Relaxed surfaces of BaWO4 (I41/a)

Miller indices refer to the conventional cell with roughly a = 5.6 Å, c = 12.8 Å. A slab's termination, or an adsorbate's site, needn't be the most stable one. Unless it was free, the lattice is the bulk crystal's, which may come from another functional.

A (123) slab (10 Ba, 40 O and 10 W atoms), relaxed in r2SCAN:
60
Lattice="7.4926 0 0 -2.1257 12.44 0 0 0 26.5271" pbc="T T F"
O 0.603 1.31 7.527
O 6.013 3.666 7.901
O 3.201 4.398 7.984
O 3.985 1.618 8.273
Ba 0.686 4.953 8.31
W 4.438 3.298 8.622
W 0.783 1.261 9.239
O 6.214 6.286 9.646
Ba 2.302 11.969 9.747
O -0.281 12.303 9.695
O 1.286 2.894 9.827
O 6.68 0.891 9.976
O 3.999 8.468 10.099
O 1.31 9.396 10.114
O 1.86 6.51 10.249
O 4.555 3.45 10.42
Ba -1.322 9.926 10.488
W 2.403 8.13 10.775
W 6.22 6.236 11.405
O 3.897 10.897 11.727
Ba 2.472 4.255 11.931
O -0.206 4.886 11.896
O -0.656 7.832 11.951
O 4.591 5.993 12.107
O 4.049 0.62 12.206
Ba 6.185 2.373 12.303
O 1.382 1.675 12.511
O 2.434 8.196 12.563
O -0.273 11.206 12.568
W 2.478 0.376 13.024
W 4.004 10.975 13.503
O 6.755 0.144 13.959
O 4.048 3.154 13.964
O 5.1 9.675 14.016
Ba 0.297 8.977 14.224
O 2.434 10.73 14.322
O 1.891 5.358 14.42
O -0.354 3.519 14.576
O -0.804 6.465 14.631
Ba 4.011 7.095 14.597
O 2.586 0.454 14.8
W 0.263 5.114 15.122
W 4.079 3.221 15.752
Ba 0.312 1.425 16.039
O 1.927 7.9 16.107
O 4.623 4.841 16.278
O 5.172 1.954 16.413
O 2.483 2.882 16.428
O -0.197 10.459 16.551
O 5.196 8.457 16.7
O 4.638 11.487 16.833
Ba 2.055 11.822 16.78
O 0.269 5.064 16.881
W 5.7 10.089 17.288
W 2.045 8.053 17.905
Ba 5.796 6.397 18.217
O 2.498 9.733 18.254
O 3.282 6.953 18.543
O 0.469 7.685 18.626
O -1.614 10.04 19

A (110) slab (6 Ba, 24 O and 6 W atoms), relaxed in r2SCAN:
36
Lattice="7.4926 0 0 -3.2412 6.7553 0 0 0 28.6135" pbc="T T F"
O 5.13 3.172 8.025
O 2.54 2.468 8.915
W 4.03 3.345 9.346
Ba 1.689 0.005 9.398
O 3.83 5.137 9.676
O -0.36 4.481 10.02
O 0.22 1.663 10.804
O 4.717 2.477 10.781
W 0.22 3.401 11.291
Ba 2.365 6.715 11.363
O 1.853 3.985 11.718
O -0.327 6.724 11.867
O -0.785 3.586 12.756
O 4.522 6.113 12.861
W 1.86 0.039 13.306
Ba 4.018 3.348 13.283
O 1.746 1.747 13.779
O 4.993 0.861 13.906
O -0.742 5.894 14.708
O 2.506 5.008 14.834
Ba 0.234 3.408 15.331
W 2.392 6.717 15.307
O -0.27 0.642 15.753
O 5.036 3.17 15.858
O 4.579 0.032 16.747
O 2.399 2.771 16.896
Ba 1.886 0.04 17.25
W 4.031 3.354 17.323
O -0.465 4.278 17.832
O 4.031 5.092 17.81
O 4.611 2.275 18.594
O 0.422 1.618 18.938
Ba 2.563 6.751 19.215
W 0.221 3.411 19.267
O 1.711 4.287 19.698
O -0.878 3.583 20.589
